Relaxed point defects in Hg2Cd3SeS4 (I-4m2)

Each is one defect in a periodic cell, named by the atoms that it adds and removes. Nearby atoms may have rearranged, and its site needn't be the most stable one. Unless it was free, the lattice is the bulk crystal's, which may come from another functional.

One S vacancy (Cd27Hg18S35Se9), relaxed in r2SCAN+rVV10:
89
Lattice="12.5579 0 0 0 12.5579 0 -18.8369 -18.8369 14.7801" pbc="T T T"
Cd 12.545 0.006 0.004
Cd 12.544 4.187 0.004
Cd 8.329 8.376 0
Cd 8.323 -0.019 0.067
Cd 8.323 4.213 0.067
S -0.007 2.096 1.444
S 4.182 2.097 1.437
S -0.029 6.289 1.43
S 4.158 6.311 1.41
S 4.158 10.441 1.409
S -0.029 10.462 1.43
S 8.327 2.097 1.481
S 8.295 6.331 1.525
S 8.295 10.421 1.525
Cd -2.111 -2.085 2.891
Cd 2.052 -2.135 2.887
Cd 6.178 -2.077 2.916
Cd -2.106 2.096 2.873
Cd 2.09 2.096 2.89
Cd 6.234 2.097 2.942
Cd -2.111 6.279 2.891
Cd 2.052 6.329 2.887
Cd 6.179 6.273 2.918
S -1.904 -4.183 4.31
S 2.364 -4.182 4.308
S -2.077 0.006 4.312
S 2.124 -0.013 4.29
S -2.076 4.187 4.31
S 2.124 4.206 4.29
S 6.234 -0.02 4.36
S 6.236 4.214 4.36
Hg 5.326 -4.182 4.839
Hg 0.409 -4.177 5.802
Hg -4.157 -0.025 5.756
Hg 0.067 -0.019 5.769
Hg -4.154 4.211 5.756
Hg 0.067 4.222 5.769
Hg 4.139 -0.128 5.949
Hg 4.141 4.321 5.945
Hg -3.568 -4.186 6.1
Se -8.388 -5.938 7.144
Se -8.388 -2.428 7.143
Se -4.321 -6.288 7.422
Se -0.059 -6.253 7.389
Se -4.321 -2.082 7.423
Se -0.059 -2.104 7.389
Se -8.43 2.098 7.362
Se -4.251 2.094 7.365
Se -0.031 2.1 7.364
Hg -2.152 -10.463 8.948
Hg -10.413 -6.237 8.865
Hg -10.413 -2.133 8.866
Hg -10.527 -10.463 9.017
Hg -6.353 -10.46 8.991
Hg -6.614 -6.263 8.996
Hg -2.203 -6.294 9
Hg -6.615 -2.1 8.996
Hg -2.203 -2.073 9
S -10.443 -12.609 10.403
S -6.314 -12.581 10.447
S -10.443 -8.316 10.404
S -6.313 -8.34 10.447
S -10.442 -4.184 10.442
S -2.098 -12.543 10.46
S -2.098 -8.381 10.461
S -6.32 -4.182 10.501
S -2.095 -4.183 10.466
Cd -12.53 -12.582 11.853
Cd -8.399 -12.564 11.909
Cd -4.204 -12.575 11.876
Cd -8.398 -8.358 11.909
Cd -12.53 -8.34 11.854
Cd -4.204 -8.348 11.876
Cd -12.532 -4.182 11.874
Cd -4.196 -4.182 11.889
Cd -8.405 -4.182 11.957
S -16.758 -14.648 13.341
S -12.559 -14.647 13.335
S -16.78 -10.461 13.297
S -12.551 -10.461 13.275
S -8.414 -10.461 13.342
S -16.758 -6.275 13.341
S -12.559 -6.275 13.336
S -8.422 -14.632 13.392
S -8.422 -6.29 13.392
Cd -14.657 -10.461 14.699
Cd -14.655 -14.649 14.774
Cd -6.299 -10.461 14.764
Cd -14.655 -6.273 14.774

One interstitial Cu atom (Cd15CuHg10S20Se5), relaxed in r2SCAN+rVV10 with the lattice free:
51
Lattice="8.3499 4.2035 0 4.1716 -8.4004 0 -18.7822 6.2953 -15.0383" pbc="T T T"
S -10.445 0.04 -13.661
S -14.607 4.226 -13.692
S -6.247 4.215 -13.661
S -10.458 4.221 -13.64
S -10.407 8.435 -13.64
Cd -12.521 0.026 -12.2
Cd -8.354 0 -12.234
Cd -12.564 4.23 -12.198
Cd -8.339 4.255 -12.234
Cd -8.301 8.426 -12.198
S -8.387 -2.073 -10.754
S -8.346 2.128 -10.823
S -4.03 2.13 -10.759
S -8.305 6.329 -10.754
S -4.313 6.329 -10.759
Cu -6.261 -2.072 -10.596
Hg -10.493 2.066 -9.473
Hg -6.2 2.189 -9.473
Hg -2.093 2.175 -9.03
Hg -6.25 6.284 -9.03
Hg -6.261 -2.072 -7.941
Se -6.286 4.108 -7.576
Se -2.057 4.352 -7.576
Se -2.086 0.029 -7.51
Se 2.092 -0.295 -7.425
Se -6.263 0.353 -7.425
Hg 0 -4.171 -5.966
Hg -0.055 -0.045 -5.782
Hg 4.263 -0.026 -5.8
Hg -4.116 0.104 -5.782
Hg -0.084 4.288 -5.8
S -0.022 -2.144 -4.359
S 0.006 2.13 -4.422
S 4.172 2.133 -4.422
S -4.149 2.203 -4.359
S 4.175 -2.069 -4.281
Cd 2.089 2.131 -2.963
Cd 2.116 -6.258 -2.93
Cd 2.049 -2.08 -2.895
Cd 6.301 -2.058 -2.895
Cd 6.234 2.119 -2.93
S 2.091 -4.183 -1.469
S 6.279 -4.184 -1.51
S 2.071 0.046 -1.51
S 6.259 0.044 -1.469
S 6.264 4.233 -1.513
Cd 4.199 -4.184 -0.058
Cd 8.358 -4.159 -0.057
Cd -0.008 0.021 -0.057
Cd 4.152 0.045 -0.058
Cd 8.35 0.033 -0.03

One Cd vacancy (Cd26Hg18S36Se9), relaxed in r2SCAN+rVV10:
89
Lattice="12.5579 0 0 0 12.5579 0 -18.8369 -18.8369 14.7801" pbc="T T T"
Cd 0.109 4.162 0.045
Cd 3.873 4.325 0.205
S 8.376 2.132 1.359
S 4.257 2.162 1.39
S 8.36 6.287 1.405
S 0.005 10.435 1.436
S 4.213 10.499 1.395
S 8.377 10.473 1.428
S 0.052 2.053 1.45
S 0.047 6.262 1.461
S 4.217 6.404 1.467
Cd 2.123 -2.114 2.825
Cd -2.096 2.066 2.825
Cd -2.1 6.302 2.83
Cd -2.097 -2.076 2.872
Cd 6.283 -2.063 2.862
Cd 2.147 2.09 2.871
Cd 6.342 2.125 2.877
Cd 2.114 6.338 2.944
Cd 6.317 6.292 2.919
S -2.123 4.178 4.24
S -2.045 -4.182 4.296
S 6.278 -4.145 4.325
S -1.973 0.01 4.316
S 2.245 -0.014 4.266
S 6.361 0.031 4.315
S 2.165 4.183 4.301
S 6.324 4.187 4.337
S 2.106 -4.137 4.359
Hg 0.015 4.018 5.625
Hg -4.134 -4.263 5.731
Hg 4.212 -4.16 5.846
Hg 0.273 -0.238 5.76
Hg -4.013 -0.027 5.79
Hg 4.37 -0.006 5.839
Hg 4.292 3.959 5.827
Hg 0.022 -4.22 5.866
Hg -4.098 4.152 5.851
Se -8.283 -6.356 7.313
Se -0.031 -6.421 7.32
Se -0.333 1.956 7.278
Se -4.142 -6.284 7.412
Se -4.265 -2.134 7.366
Se -4.345 2.053 7.421
Se -8.525 -2.066 7.48
Se -0.101 -2.135 7.492
Se -8.709 2.008 7.503
Hg -11.13 -9.797 8.838
Hg -10.44 -6.24 8.791
Hg -6.543 -10.47 8.966
Hg -6.271 -6.262 9.017
Hg -6.364 -2.06 9.001
Hg -2.048 -6.15 9.054
Hg -2.331 -1.759 9.078
Hg -2.418 -10.52 9.219
Hg -10.598 -2.052 9.188
S -6.246 -8.394 10.446
S -10.301 -4.319 10.407
S -1.994 -4.048 10.433
S -6.442 -12.552 10.507
S -10.451 -8.265 10.545
S -2.063 -8.302 10.453
S -6.182 -4.178 10.46
S -2.009 -12.483 10.669
S -11.005 -13.113 11.245
Cd -4.243 -12.478 11.817
Cd -12.4 -4.105 11.777
Cd -8.291 -8.505 11.915
Cd -4.148 -8.372 11.892
Cd -8.261 -4.307 11.9
Cd -4.064 -4.21 11.867
Cd -8.519 -12.722 11.99
Cd -12.592 -8.348 12.024
S -11.996 -14.257 12.713
S -12.567 -10.525 13.193
S -16.718 -14.622 13.261
S -8.343 -6.387 13.339
S -16.724 -6.269 13.33
S -12.538 -6.133 13.306
S -8.214 -14.804 13.38
S -8.421 -10.568 13.357
S -16.772 -10.444 13.351
Cd -14.563 -10.399 14.639
Cd -10.358 -14.609 14.694
Cd -10.61 -10.439 14.707
Cd -14.622 -6.246 14.745
Cd -6.31 -10.495 14.769
Cd -18.812 -6.313 14.777
Cd -10.455 -6.289 14.752

One S vacancy (Cd27Hg18S35Se9, charge +2), relaxed in r2SCAN+rVV10:
89
Lattice="12.5579 0 0 0 12.5579 0 6.279 6.279 14.7801" pbc="T T T"
S 4.204 2.096 1.437
S 8.347 2.092 1.437
S 12.555 2.093 1.405
S 4.153 6.293 1.406
S 8.407 6.287 1.398
S 12.556 6.285 1.421
S 4.146 10.456 1.402
S 8.405 10.455 1.401
S 12.554 10.461 1.421
Cd 6.281 5.786 2.524
Cd 6.275 10.954 2.525
Cd 2.083 2.095 2.822
Cd 10.468 2.091 2.822
Cd 6.274 2.088 2.912
Cd 2.068 6.239 2.862
Cd 10.486 6.237 2.863
Cd 2.065 10.508 2.864
Cd 10.484 10.506 2.863
S 2.085 8.373 4.248
S 10.46 8.373 4.249
S 2.051 4.169 4.281
S 10.499 4.166 4.281
S 2.051 12.58 4.281
S 10.499 12.576 4.282
S 6.277 4.172 4.375
S 6.274 12.566 4.379
Hg 4.088 4.133 5.746
Hg 8.463 4.121 5.749
Hg 8.463 12.623 5.749
Hg 12.553 4.187 5.817
Hg 12.551 8.378 5.761
Hg 4.086 12.631 5.751
Hg 12.555 12.565 5.815
Hg 3.623 8.386 6.193
Hg 8.923 8.363 6.195
Se 4.224 6.204 7.406
Se 8.34 6.19 7.419
Se 12.562 6.297 7.391
Se 8.337 10.543 7.405
Se 12.553 10.454 7.393
Se 4.214 10.559 7.418
Se 4.194 14.66 7.409
Se 8.37 14.651 7.413
Se 12.559 14.653 7.404
Hg 10.477 6.246 9.038
Hg 14.656 6.247 9.032
Hg 10.461 10.491 9.032
Hg 14.64 10.492 9.041
Hg 6.281 14.647 9.028
Hg 10.477 14.646 9.023
Hg 14.648 14.648 9.017
Hg 6.277 6.306 9.099
Hg 6.281 10.429 9.093
S 6.281 8.37 10.521
S 10.472 8.371 10.453
S 14.644 8.368 10.456
S 6.28 12.561 10.475
S 10.464 12.565 10.489
S 14.649 12.571 10.49
S 6.28 16.734 10.476
S 10.466 16.728 10.49
S 14.651 16.731 10.486
Cd 8.408 8.372 11.912
Cd 12.557 8.374 11.903
Cd 16.712 8.371 11.91
Cd 12.556 12.54 11.908
Cd 8.369 12.57 11.906
Cd 16.747 12.57 11.904
Cd 8.37 16.734 11.905
Cd 16.746 16.733 11.903
Cd 12.559 16.766 11.907
S 8.351 6.274 13.319
S 16.761 6.273 13.318
S 8.353 10.469 13.318
S 16.765 10.469 13.316
S 8.368 14.652 13.341
S 12.559 14.652 13.312
S 16.752 14.651 13.34
S 12.554 6.286 13.355
S 12.556 10.461 13.356
Cd 10.425 6.309 14.732
Cd 14.685 6.307 14.728
Cd 10.426 10.443 14.734
Cd 14.688 10.434 14.728
Cd 10.48 14.653 14.715
Cd 14.638 14.65 14.713
Cd 6.277 6.276 14.768
Cd 6.28 10.467 14.768
Cd 6.281 14.652 14.766
